Hexagonal Nb3VS8 from first principles

Nb3VS8 was modelled from Nb3VTe8 (P-6m2; itself a constructed crystal) by replacing Te by S.

Method
Structure relaxed by r2SCAN+D3(BJ) in our DFT code. Relaxed separately: the hybrid HSE06+D3(BJ) (our DFT code).

Computing times, on virtual CPUs of a shared AMD EPYC server
Method | k-points | One run
r2SCAN+D3(BJ) (our DFT code) | 12×12×2 | 3.2 min on 1 CPU
r2SCAN+rVV10 (our DFT code) | 12×12×2 | 2.2 min on 1 CPU
SCAN+rVV10 (VASP) | 12×12×2 | not given
HSE06+D3(BJ) (our DFT code) | 11×11×2 | 97 s on 12 CPUs
PBEsol+DMFT (w2dynamics) | 12×12×2 | not given
One run is the wall time to compute the 12-atom cell from scratch, at fixed geometry with those k-points, plus any analysis of its bands, orbitals and charges, which differs between methods. DMFT's k-points and times are for primitive cells, which can have fewer atoms, and one run covers its bands and all the iterations of its loop.

r2SCAN+D3(BJ) tends to overstate a metal's moments. The formation energy's elemental references include the S8 molecule. HSE06+D3(BJ) (our DFT code): In tests on layered crystals, this functional made a layer's own lattice about 1% too small, and put the layers about 3% too close. HSE06+D3(BJ) tends to make a metal's bands too wide and its moments too large, so a GGA is often nearer to measurement. Bulk Nb3VS8 was computed with parallel spins. At its relaxed geometry under rVV10, the lower of two antiparallel starts ends within 15 meV per magnetic atom, so the true order is left open. That test may not hold for r2SCAN+D3(BJ), which finds much larger moments. A review of the runs doubts the spin moment per atom from SCAN+rVV10 (VASP), as a missing or small moment may come from starting with too little spin, or none.

Structure
data_Nb3VS8
_symmetry_space_group_name_H-M 'P-6m2'
_symmetry_Int_Tables_number 187
_cell_length_a 3.306
_cell_length_b 3.306
_cell_length_c 23.996
_cell_angle_alpha 90
_cell_angle_beta 90
_cell_angle_gamma 120
loop_
_atom_site_label
_atom_site_fract_x
_atom_site_fract_y
_atom_site_fract_z
V1 0 0 0.5
Nb1 0.6667 0.3333 0
Nb2 0 0 0.2544
S1 0.6667 0.3333 0.4399
S2 0 0 0.0653
S3 0.3333 0.6667 0.1889
S4 0.3333 0.6667 0.3193

Stability
At 0 K, rVV10 in our DFT code finds no imaginary vibration at the zone centre.

Properties
Property | Method and value
Formation energy (eV/atom) | r2SCAN+D3(BJ) gives −1.238, HSE06+D3(BJ) gives −1.240
Spin moment per atom (μB) | r2SCAN+D3(BJ) gives 0.28, HSE06+D3(BJ) gives 0.32
Volume per atom (Å³) | r2SCAN+D3(BJ) gives 18.93, HSE06+D3(BJ) gives 17.71
Bulk modulus (GPa) | r2SCAN+D3(BJ) gives 52

It has no band gap in r2SCAN+D3(BJ), and the states at the Fermi level are mainly Nb d and S p. It has none in HSE06+D3(BJ) either. Local-orbital PBEsol in the program CP2K disagrees on the spin moment per atom, giving 0.07 μB. SCAN+rVV10 in the program VASP disagrees on the spin moment per atom, giving 0.08 μB. Dynamical mean-field theory (PBEsol+DMFT in w2dynamics; U = 3 eV and J = 0.48 eV on Nb d; U = 4.9 eV and J = 0.64 eV on V d; a static U of 3 eV on S p) describes the paramagnet at 600 K. Such results depend on U and J, and some true Mott insulators stay metals. The paramagnet is a Fermi liquid. It has a mass enhancement of 1.3 and no large unscreened d moment.